Relaxed structures from a DFT study of an O vacancy near the interface of amorphous Al2O3 on amorphous In3GaZn2O8

They can include metastable forms and reference structures, such as a clean host or a free molecule. Learned potentials proposed many of the starting structures, and made any amorphous part.

A periodic cell (Al52Ga10In30O157Zn20, charge +2), relaxed in r2SCAN:
269
Lattice="11 0 0 0 11 0 0 0 26.1985" pbc="T T T"
O 0.31 9.99 0.194
O 7.526 9.424 0.282
In 8.204 3.485 0.405
O 5.402 7.082 0.405
In 2.525 3.696 0.641
Zn 6.933 0.205 0.815
Zn 3.592 0.292 0.77
Ga 5.677 5.235 1.009
O 9.14 5.178 0.971
O 6 3.191 1.144
In 3.41 7.408 1.145
In 9.388 9.062 1.105
O 1.281 7.672 1.177
O 3.813 5.172 1.421
In 0.041 5.967 1.422
Zn 0.045 2.353 1.627
O 9.178 2.21 1.69
O 3.25 9.634 1.743
O 3.278 2 1.893
Zn 1.316 9.683 1.961
O 0.996 3.942 2.264
O 5.839 0.091 2.425
O 9.433 7.44 2.41
O 0.857 0.742 2.575
O 8.845 10.504 2.566
O 6.476 5.684 2.692
Zn 8.41 5.704 2.707
In 5.321 2.098 2.782
O 3.964 7.235 3.174
Zn 4.128 5.163 3.422
Ga 10.301 0.062 3.545
Ga 2.333 1.517 3.466
Zn 8.876 2.722 3.511
O 0.57 6.478 3.619
O 0.217 9.402 3.618
In 4.285 9.462 3.562
O 7.162 1.966 3.915
O 9.417 4.507 3.999
Ga 10.194 7.696 4.111
In 7.262 10.706 4.141
O 4.713 3.5 4.192
O 6.146 8.935 4.226
O 3.581 0.387 4.267
In 0.637 4.409 4.321
Zn 2.315 7.097 4.286
O 10.049 1.518 4.598
In 6.389 6.894 4.561
O 2.652 5.268 4.821
O 1.775 2.565 4.876
O 8.524 7.131 5
O 2.936 8.718 5.181
Zn 1.165 9.476 5.351
O 8.878 10.195 5.535
In 6.33 2.89 5.606
O 6.835 5.005 5.671
O 10.842 8.086 5.89
Zn 4.327 0.541 6.038
O 6.373 0.528 5.988
In 8.946 5.02 6.048
In 3.148 3.877 6.19
O 0.088 4.835 6.314
O 5.13 6.922 6.253
In 9.144 1.072 6.468
Zn 1.185 1.572 6.504
O 4.552 2.401 6.64
O 8.132 2.983 6.766
In 8.882 8.431 6.793
O 1.227 10.646 6.828
Zn 0.388 6.564 7.067
In 3.867 8.277 7.071
Zn 5.836 5.475 7.31
O 10.635 1.91 7.541
O 9.352 6.461 7.647
O 4.316 10.328 7.601
O 2.129 2.825 7.717
O 1.775 7.783 7.848
O 7.151 8.796 7.882
In 6.431 10.817 8.005
O 4.16 4.73 8.103
Ga 0.916 9.488 8.19
O 8.348 0.589 8.4
In 4 2.582 8.721
O 10.16 9.22 8.796
In 7.769 2.791 8.865
O 5.941 1.723 9.005
O 6.804 4.901 8.954
In 0.379 3.029 9.067
Zn 8.669 5.601 9.236
O 4.374 8.024 9.156
O 9.447 3.861 9.69
In 6.541 8.079 9.714
Zn 2.305 7.569 9.791
O 1.813 9.688 9.807
In 3.936 10.136 9.797
O 3.258 1.114 10.019
In 4.804 5.273 10.066
In 9.278 0.101 10.178
O 6.08 10.09 10.228
O 1.848 3.759 10.338
Ga 10.139 8.079 10.308
O 10.85 1.385 10.429
O 8.487 7.217 10.382
O 0.532 6.953 10.546
Zn 1.49 0.456 10.653
O 4.623 3.318 10.763
O 7.97 1.718 10.912
Zn 5.987 1.896 11.053
O 3.242 6.41 11.063
O 6 6.619 11.198
O 9.786 9.492 11.543
Ga 2.961 2.768 11.552
In 1.469 5.394 11.726
In 9.275 2.991 11.871
O 3.776 9.541 11.936
Zn 7.82 6.446 12.096
Zn 5.699 10.334 12.241
O 2.119 1.265 12.334
O 10.848 4.142 12.359
In 4.532 7.554 12.379
O 7.914 4.577 12.579
O 5.468 1.118 12.731
O 2.84 4.124 12.795
O 6.326 8.682 12.941
O 10.041 1.46 13.329
Ga 9.983 8.962 13.307
Ga 0.853 1.446 13.62
O 8.805 7.423 13.568
O 0.719 8.534 13.719
In 2.59 9.659 13.674
O 1.046 5.838 13.905
Al 0.21 4.336 14.033
O 5.489 3.638 14.142
Al 7.153 4.159 14.1
O 3.436 7.703 14.053
Ga 5.973 1.728 14.402
Zn 3.733 4.283 14.408
O 7.711 2.547 14.523
O 1.116 2.962 14.636
O 1.387 0.044 14.68
In 7.123 9.051 14.774
O 9.374 9.917 14.797
Al 0.887 7.222 14.914
O 9.784 4.738 15.035
Al 8.973 6.326 14.985
O 6.722 0.026 15.122
In 9.113 1.161 15.215
O 7.27 5.666 15.157
O 10.25 7.349 15.757
O 3.176 9.515 15.787
O 4.117 5.869 15.862
Al 3.703 7.754 15.883
O 5.706 7.837 15.985
O 5.203 1.65 16.153
O 1.994 7.003 16.239
O 3.063 3.61 16.282
Al 5.834 5.969 16.275
Al 9.828 9.007 16.341
Al 1.298 2.717 16.411
Al 1.879 10.585 16.383
O 10.428 2.359 16.5
Al 10.077 4.075 16.697
Al 2.484 5.324 16.702
O 8.116 8.696 16.716
Al 6.39 0.539 16.922
O 0.824 4.459 16.899
O 1.99 1.228 17.017
O 0.335 9.728 16.992
O 8.161 0.901 17.052
Al 4.514 2.945 17.094
O 5.777 4.223 17.13
O 8.78 4.706 17.619
Al 6.585 8.365 17.564
O 5.669 10.034 17.645
O 6.676 6.442 17.908
O 3.978 7.817 17.924
Al 7.135 4.683 18.092
O 2.592 10.251 18.248
Al 4.15 9.497 18.394
O 2.707 5.344 18.488
O 3.956 2.252 18.618
O 6.465 1.553 18.676
Al 8.241 1.622 18.665
Al 0.887 9.517 18.744
Al 2.407 1.169 18.854
O 1.168 2.644 18.949
Al 2.928 6.992 19.091
Al 1.393 4.373 19.215
O 1.388 7.822 19.153
O 9.365 2.932 19.302
O 6.81 8.457 19.33
O 10.228 8.893 19.29
O 10.98 5.386 19.354
O 9.305 0.552 19.524
O 0.801 0.205 19.573
Al 10.713 1.76 19.648
Al 7.209 6.762 19.738
O 7.307 4.663 19.837
Al 9.306 4.736 19.808
Al 10.683 7.176 19.804
Al 5.075 1.644 19.925
O 8.934 6.588 19.864
O 4.488 9.368 20.169
Al 9.412 10.024 20.319
O 3.365 0.804 20.469
Al 6.266 9.665 20.549
O 3.498 6.701 20.751
O 5.914 0.397 21.034
O 1.905 4.248 20.978
O 5.997 6.364 20.982
O 5.796 2.85 21.084
O 7.944 9.814 21.141
O 0.325 1.839 21.357
Al 6.11 4.59 21.353
O 1.875 9.684 21.43
Al 3.577 10.255 21.45
Al 0.828 0.116 21.483
O 0.104 7.247 21.537
O 9.771 4.542 21.564
Al 2.909 5.436 21.815
Al 4.862 7.445 21.849
O 10.327 10.279 21.784
Al 1.309 3.018 22.118
Al 6.533 1.626 22.247
O 6.037 8.773 22.159
O 4.336 4.546 22.367
Al 1.575 8.066 22.389
Al 0.013 5.668 22.502
O 3.462 8.399 22.646
O 8.153 2.269 22.69
O 7.141 4.805 22.847
Al 7.525 9.485 22.796
O 1.8 6.26 22.885
O 2.685 2.334 23.023
Al 8.789 4.069 22.976
O 4.007 10.912 23.153
O 0.563 4 23.325
O 0.995 0.284 23.407
O 7.016 0.051 23.537
Al 4.11 3.24 23.517
Al 10.393 9.927 23.486
O 5.035 6.708 23.619
O 8.935 8.831 23.604
O 5.529 2.189 23.688
O 9.694 5.808 23.724
Al 2.625 0.748 23.827
O 0.652 8.691 23.866
Al 6.434 5.77 24.166
Al 8.54 1.499 24.267
Al 4.051 8.051 24.269
Al 5.386 10.892 24.315
Al 9.171 7.274 24.482
O 9.818 0.298 24.578
O 9.315 3.3 24.619
O 7.443 7.08 24.845
O 5.317 9.179 24.864
Al 0.044 3.767 24.976
O 3.958 3.312 25.29
Al 0.525 0.528 25.368
O 2.742 7.985 25.383
O 2.349 0.47 25.504
O 6.391 4.588 25.481
O 7.422 1.758 25.643
Al 5.648 2.558 25.598
Al 0.945 8.317 25.64
O 10.206 7.654 25.844
Al 6.474 8.219 25.831
O 5.155 0.75 25.86
O 0.497 2.257 25.856
O 0.957 4.902 25.963

A periodic cell (Al52Ga10In30O157Zn20, charge +2), relaxed in r2SCAN:
269
Lattice="11 0 0 0 11 0 0 0 26.1985" pbc="T T T"
O 0.317 9.983 0.182
O 7.521 9.422 0.287
In 8.214 3.48 0.388
O 5.409 7.076 0.423
In 2.525 3.694 0.621
Zn 6.917 0.207 0.793
Zn 3.596 0.29 0.761
Ga 5.679 5.226 1.011
O 9.133 5.175 0.977
O 6 3.186 1.139
In 3.411 7.398 1.145
In 9.385 9.057 1.099
O 1.28 7.664 1.181
O 3.813 5.162 1.422
In 0.037 5.96 1.406
Zn 0.049 2.356 1.597
O 9.184 2.207 1.683
O 3.253 9.631 1.739
O 3.284 1.999 1.89
Zn 1.318 9.675 1.947
O 0.995 3.943 2.253
O 5.841 0.087 2.423
O 9.428 7.439 2.414
O 0.86 0.745 2.558
O 8.851 10.495 2.57
O 6.471 5.667 2.706
Zn 8.407 5.7 2.709
In 5.327 2.096 2.775
O 3.965 7.228 3.174
Zn 4.13 5.152 3.416
Ga 10.314 0.066 3.525
Ga 2.336 1.511 3.455
Zn 8.882 2.711 3.504
O 0.569 6.473 3.622
O 0.224 9.402 3.615
In 4.287 9.455 3.556
O 7.168 1.958 3.915
O 9.418 4.497 3.999
Ga 10.196 7.693 4.107
In 7.267 10.696 4.134
O 4.711 3.487 4.2
O 6.147 8.927 4.227
O 3.568 0.372 4.27
In 0.638 4.404 4.313
Zn 2.316 7.089 4.279
O 10.053 1.504 4.602
In 6.387 6.885 4.562
O 2.654 5.259 4.82
O 1.775 2.555 4.869
O 8.524 7.117 5.004
O 2.944 8.703 5.185
Zn 1.174 9.466 5.34
In 6.337 2.874 5.606
O 8.863 10.181 5.552
O 6.835 4.989 5.682
O 10.844 8.08 5.89
Zn 4.324 0.53 6.035
O 6.366 0.512 5.985
In 8.947 5.013 6.041
In 3.159 3.855 6.169
O 0.09 4.817 6.315
O 5.143 6.917 6.265
In 9.15 1.057 6.469
Zn 1.188 1.555 6.49
O 4.56 2.389 6.647
O 8.142 2.967 6.772
In 8.88 8.417 6.794
O 1.245 10.63 6.822
Zn 0.394 6.553 7.056
In 3.866 8.264 7.075
Zn 5.833 5.459 7.315
O 10.652 1.85 7.565
O 9.359 6.45 7.645
O 4.31 10.322 7.61
O 2.135 2.813 7.706
O 1.776 7.774 7.853
O 7.158 8.778 7.905
In 6.43 10.796 7.998
O 4.165 4.72 8.117
Ga 0.91 9.477 8.181
O 8.341 0.58 8.403
In 4.001 2.576 8.724
O 10.157 9.203 8.797
In 7.759 2.771 8.864
O 5.932 1.697 9.009
In 0.396 3.024 9.047
O 6.809 4.885 8.967
Zn 8.673 5.586 9.222
O 4.374 8.016 9.165
O 9.456 3.845 9.675
In 6.547 8.056 9.733
Zn 2.311 7.559 9.795
O 1.797 9.701 9.801
In 3.918 10.139 9.79
O 3.234 1.128 10.054
In 4.816 5.262 10.081
In 9.266 0.079 10.174
O 6.076 10.073 10.222
O 1.854 3.738 10.343
Ga 10.146 8.053 10.306
O 8.498 7.177 10.4
O 10.812 1.406 10.459
O 0.549 6.939 10.552
Zn 1.452 0.446 10.673
O 4.637 3.304 10.762
O 7.96 1.706 10.928
Zn 5.999 1.914 11.069
O 3.262 6.402 11.069
O 6.018 6.601 11.239
Ga 2.962 2.719 11.543
O 9.788 9.477 11.533
In 1.513 5.373 11.74
In 9.358 2.966 11.802
O 3.758 9.535 11.915
Zn 7.854 6.337 12.102
Zn 5.677 10.317 12.189
O 2.052 1.259 12.36
O 10.884 4.145 12.377
In 4.534 7.558 12.395
O 7.937 4.46 12.625
O 5.374 1.085 12.718
O 2.919 4.084 12.789
O 6.312 8.72 12.976
O 9.958 1.465 13.349
Ga 9.988 8.917 13.29
O 8.818 7.398 13.538
Ga 0.788 1.467 13.659
O 0.726 8.526 13.7
In 2.562 9.689 13.659
O 1.115 5.849 13.892
O 3.426 7.751 14.047
O 5.63 3.472 14.135
Al 0.237 4.379 14.055
Al 7.24 4.143 14.202
Ga 5.752 1.624 14.42
Zn 3.824 4.223 14.395
O 1.331 0.045 14.681
O 1.067 2.978 14.67
In 7.121 9.093 14.787
O 9.357 9.866 14.785
Al 0.923 7.225 14.915
O 6.87 0.188 15.038
O 9.829 4.836 15.015
Al 8.993 6.388 15.009
O 7.276 5.718 15.145
In 9.029 1.006 15.207
O 8.039 2.935 15.2
O 10.282 7.391 15.749
O 4.165 5.901 15.786
O 3.17 9.559 15.769
Al 3.706 7.782 15.875
O 5.716 7.883 15.975
O 5.146 1.572 16.185
O 3.165 3.617 16.162
O 2.031 6.993 16.233
Al 9.32 3.669 16.272
Al 5.847 6 16.275
Al 9.839 9.008 16.371
Al 1.868 10.624 16.384
O 10.352 2.274 16.462
Al 1.134 2.733 16.463
Al 2.554 5.293 16.678
O 8.111 8.69 16.703
Al 6.406 0.591 17.016
O 1.953 1.273 17.007
O 0.332 9.755 16.995
O 8.18 0.785 17.141
Al 4.487 2.935 17.092
O 5.731 4.224 17.107
O 0.992 4.404 17.053
O 8.652 4.559 17.575
Al 6.573 8.372 17.568
O 5.677 10.058 17.619
O 6.648 6.441 17.906
O 3.992 7.86 17.898
Al 7.043 4.655 18.129
O 2.587 10.29 18.232
Al 4.146 9.535 18.382
O 2.802 5.363 18.47
O 3.935 2.251 18.615
O 6.453 1.613 18.662
Al 8.241 1.609 18.722
Al 0.883 9.527 18.746
Al 2.371 1.191 18.858
O 1.129 2.607 18.987
Al 1.329 4.387 18.955
Al 2.943 7.006 19.062
O 1.397 7.838 19.138
O 9.339 2.917 19.347
O 10.966 5.412 19.34
O 6.791 8.459 19.325
O 10.215 8.889 19.263
O 0.782 0.186 19.596
O 9.283 0.547 19.603
Al 10.693 1.758 19.699
Al 7.195 6.76 19.741
Al 9.314 4.73 19.766
O 8.917 6.581 19.81
Al 10.676 7.17 19.778
Al 5.044 1.658 19.938
O 7.266 4.676 19.855
O 4.485 9.405 20.151
Al 9.413 9.993 20.336
O 3.358 0.815 20.478
Al 6.259 9.662 20.557
O 3.509 6.738 20.73
O 1.881 4.255 20.885
O 5.945 0.411 21.003
O 6.003 6.385 21.009
O 5.776 2.856 21.088
O 7.943 9.756 21.15
O 0.309 1.819 21.398
Al 6.088 4.602 21.363
O 1.872 9.68 21.433
Al 3.565 10.256 21.446
Al 0.816 0.103 21.502
O 9.748 4.557 21.539
O 0.074 7.266 21.518
Al 2.881 5.427 21.718
O 10.325 10.248 21.801
Al 4.847 7.439 21.867
Al 1.321 3.046 22.047
Al 6.53 1.633 22.242
O 6.002 8.793 22.171
O 4.318 4.569 22.333
Al 1.562 8.056 22.372
Al 0.004 5.665 22.456
O 8.151 2.268 22.68
O 3.45 8.397 22.656
O 1.794 6.253 22.824
Al 7.511 9.474 22.806
O 7.13 4.798 22.854
O 2.679 2.348 22.998
Al 8.786 4.071 22.956
O 4.008 10.922 23.144
O 0.564 4.002 23.282
O 1.002 0.26 23.425
O 7.005 0.051 23.53
Al 4.1 3.262 23.491
Al 10.382 9.906 23.5
O 5.037 6.709 23.638
O 8.918 8.824 23.626
O 5.524 2.212 23.678
O 9.7 5.803 23.71
Al 2.628 0.77 23.816
O 0.641 8.665 23.867
Al 6.436 5.767 24.171
Al 8.547 1.502 24.255
Al 4.043 8.048 24.273
Al 5.379 10.883 24.309
Al 9.174 7.26 24.482
O 9.814 0.293 24.577
O 9.32 3.3 24.604
Al 0.056 3.766 24.933
O 7.447 7.069 24.858
O 5.309 9.175 24.876
Al 0.535 0.525 25.347
O 3.954 3.325 25.272
O 2.738 7.971 25.389
O 2.362 0.488 25.498
O 6.392 4.582 25.484
O 7.424 1.761 25.63
Al 5.647 2.569 25.578
Al 0.943 8.304 25.637
O 5.159 0.755 25.85
O 0.5 2.259 25.833
Al 6.472 8.211 25.834
O 0.954 4.897 25.945
O 10.205 7.64 25.852

A periodic cell (Al52Ga10In30O157Zn20, charge +2), relaxed in HSE06:
269
Lattice="11 0 0 0 11 0 0 0 26.1985" pbc="T T T"
O 0.304 9.979 0.189
O 7.522 9.409 0.279
In 8.219 3.472 0.403
O 5.395 7.093 0.385
In 2.551 3.701 0.649
Zn 6.909 0.181 0.801
Zn 3.589 0.294 0.765
O 9.162 5.153 0.978
Ga 5.689 5.254 0.999
O 6.027 3.194 1.131
In 3.411 7.414 1.131
In 9.374 9.04 1.099
O 1.282 7.645 1.151
O 3.832 5.172 1.413
In 0.054 5.946 1.413
Zn 0.062 2.35 1.609
O 9.194 2.218 1.693
O 3.25 9.629 1.747
O 3.289 2 1.899
Zn 1.314 9.674 1.95
O 1.011 3.941 2.262
O 5.844 0.107 2.428
O 9.455 7.43 2.399
O 0.866 0.745 2.573
O 8.851 10.472 2.572
O 6.485 5.71 2.68
Zn 8.424 5.696 2.705
In 5.354 2.106 2.759
O 3.942 7.232 3.153
Zn 4.127 5.143 3.416
Ga 10.312 0.056 3.515
Ga 2.344 1.512 3.472
Zn 8.887 2.694 3.522
O 0.574 6.466 3.611
O 0.228 9.401 3.619
In 4.26 9.441 3.571
O 7.167 1.951 3.928
O 9.421 4.489 4.001
Ga 10.205 7.691 4.099
In 7.255 10.699 4.146
O 4.739 3.478 4.164
O 6.13 8.934 4.198
O 3.541 0.343 4.285
In 0.642 4.407 4.312
Zn 2.321 7.069 4.286
O 10.044 1.473 4.606
In 6.404 6.902 4.559
O 2.668 5.24 4.83
O 1.773 2.561 4.876
O 8.522 7.131 4.98
O 2.929 8.688 5.195
Zn 1.167 9.467 5.366
In 6.321 2.886 5.596
O 8.828 10.192 5.571
O 6.84 4.997 5.663
O 10.822 8.087 5.881
Zn 4.335 0.538 6.035
O 6.363 0.524 5.992
In 8.945 5 6.034
In 3.115 3.867 6.22
O 5.158 6.936 6.249
O 0.084 4.85 6.284
In 9.14 1.065 6.476
Zn 1.165 1.574 6.514
O 4.542 2.41 6.63
O 8.109 2.968 6.765
In 8.864 8.414 6.776
O 1.186 10.643 6.842
Zn 0.363 6.572 7.06
In 3.873 8.262 7.069
Zn 5.834 5.464 7.299
O 10.607 1.978 7.512
O 9.326 6.444 7.625
O 4.34 10.3 7.591
O 2.128 2.809 7.743
O 1.769 7.78 7.844
O 7.172 8.802 7.903
In 6.445 10.812 7.997
O 4.159 4.716 8.101
Ga 0.911 9.479 8.202
O 8.353 0.589 8.416
In 4.013 2.561 8.716
O 10.165 9.211 8.816
In 7.777 2.785 8.861
O 5.956 1.724 9.006
O 6.789 4.897 8.956
In 0.364 3.009 9.086
O 4.385 8.005 9.139
Zn 8.652 5.596 9.229
O 9.434 3.852 9.698
In 6.535 8.073 9.708
Zn 2.28 7.568 9.791
O 1.832 9.67 9.803
In 3.946 10.105 9.774
O 3.296 1.072 9.978
In 4.787 5.277 10.054
In 9.282 0.11 10.191
O 6.067 10.067 10.23
O 1.805 3.789 10.348
Ga 10.114 8.086 10.322
O 10.884 1.336 10.383
O 8.472 7.21 10.387
Zn 1.544 0.461 10.645
O 0.509 6.964 10.567
O 4.593 3.323 10.751
O 7.985 1.727 10.921
Zn 5.974 1.889 11.049
O 3.228 6.41 11.052
O 5.975 6.624 11.189
Ga 2.934 2.846 11.563
O 9.758 9.493 11.558
In 1.435 5.419 11.735
In 9.243 3.013 11.902
O 3.758 9.532 11.949
Zn 7.792 6.463 12.112
Zn 5.682 10.313 12.237
O 2.123 1.337 12.31
O 10.84 4.125 12.373
In 4.513 7.551 12.369
O 7.908 4.592 12.611
O 5.505 1.105 12.734
O 2.833 4.19 12.807
O 6.302 8.667 12.972
O 10.061 1.48 13.347
Ga 9.969 8.965 13.322
Ga 0.876 1.468 13.619
O 8.795 7.43 13.586
O 0.705 8.547 13.748
In 2.59 9.621 13.694
O 0.989 5.862 13.888
Al 0.201 4.339 14.043
Al 7.151 4.157 14.126
O 3.444 7.684 14.058
O 5.493 3.628 14.153
Ga 5.982 1.719 14.406
Zn 3.743 4.285 14.419
O 7.716 2.541 14.517
O 1.126 2.98 14.646
O 1.436 0.06 14.661
In 7.096 9.054 14.791
O 9.369 9.932 14.805
Al 0.866 7.222 14.927
Al 8.969 6.329 14.994
O 6.709 0.019 15.138
O 9.784 4.744 15.056
In 9.124 1.177 15.22
O 7.269 5.661 15.179
O 10.237 7.355 15.77
O 3.163 9.494 15.793
O 4.12 5.864 15.881
Al 3.695 7.737 15.89
O 5.702 7.831 16
O 5.214 1.655 16.159
O 1.989 6.978 16.231
O 3.068 3.609 16.296
Al 5.834 5.97 16.296
Al 9.818 9.016 16.337
Al 1.301 2.719 16.42
Al 1.881 10.585 16.378
O 10.433 2.367 16.496
Al 10.084 4.078 16.713
Al 2.49 5.317 16.72
O 8.107 8.7 16.709
Al 6.394 0.54 16.93
O 0.831 4.453 16.919
O 8.162 0.916 17.046
O 1.985 1.226 17.017
O 0.332 9.731 16.984
Al 4.522 2.942 17.102
O 5.781 4.224 17.146
O 8.787 4.698 17.637
Al 6.585 8.363 17.57
O 5.67 10.031 17.65
O 6.682 6.44 17.916
O 3.966 7.813 17.927
Al 7.141 4.686 18.1
O 2.59 10.252 18.241
Al 4.145 9.493 18.387
O 2.703 5.345 18.5
O 3.963 2.242 18.618
O 6.474 1.545 18.681
Al 8.248 1.622 18.663
Al 0.884 9.517 18.736
Al 2.409 1.164 18.853
O 1.173 2.64 18.953
Al 2.922 6.994 19.099
Al 1.389 4.37 19.217
O 1.384 7.825 19.153
O 9.371 2.926 19.305
O 6.805 8.447 19.333
O 10.228 8.891 19.285
O 10.98 5.386 19.357
O 9.316 0.551 19.511
O 0.804 0.199 19.571
Al 10.719 1.756 19.65
Al 7.21 6.756 19.745
O 7.309 4.664 19.843
Al 9.307 4.735 19.806
Al 10.682 7.176 19.805
Al 5.079 1.639 19.925
O 8.935 6.586 19.863
O 4.485 9.372 20.16
Al 9.416 10.027 20.311
O 3.364 0.803 20.463
Al 6.26 9.665 20.541
O 3.5 6.697 20.753
O 5.906 0.395 21.035
O 1.904 4.249 20.98
O 5.996 6.355 20.985
O 5.795 2.847 21.085
O 7.941 9.825 21.123
O 0.337 1.832 21.354
Al 6.113 4.585 21.358
O 1.88 9.684 21.434
Al 3.58 10.258 21.44
Al 0.831 0.11 21.479
O 0.11 7.244 21.533
O 9.771 4.541 21.561
Al 2.91 5.434 21.817
Al 4.864 7.441 21.848
O 10.328 10.278 21.774
Al 1.312 3.017 22.116
O 6.041 8.771 22.143
Al 6.535 1.623 22.247
O 4.333 4.542 22.377
Al 1.576 8.063 22.386
Al 0.014 5.665 22.493
O 3.463 8.394 22.639
O 8.149 2.276 22.691
Al 7.522 9.494 22.777
O 7.14 4.804 22.851
O 1.798 6.259 22.88
O 2.681 2.334 23.03
Al 8.793 4.08 22.978
O 4 10.912 23.144
O 0.561 3.999 23.319
O 0.992 0.278 23.402
O 7.012 0.054 23.519
Al 4.111 3.231 23.521
Al 10.389 9.923 23.474
O 5.036 6.715 23.615
O 8.928 8.832 23.582
O 5.522 2.172 23.687
O 9.691 5.813 23.708
Al 2.62 0.743 23.821
O 0.646 8.688 23.858
Al 6.432 5.774 24.163
Al 8.55 1.509 24.26
Al 4.052 8.061 24.262
Al 5.385 10.909 24.297
Al 9.169 7.28 24.462
O 9.814 0.293 24.562
O 9.322 3.302 24.615
O 7.444 7.084 24.829
O 5.321 9.19 24.844
Al 0.057 3.744 24.969
O 3.969 3.302 25.293
Al 0.524 0.51 25.353
O 2.744 7.998 25.376
O 2.347 0.458 25.494
O 6.391 4.603 25.482
O 7.429 1.763 25.63
Al 5.66 2.556 25.595
Al 0.938 8.316 25.632
O 0.486 2.232 25.841
O 10.196 7.663 25.827
Al 6.47 8.22 25.805
O 5.164 0.746 25.856
O 0.972 4.863 25.967
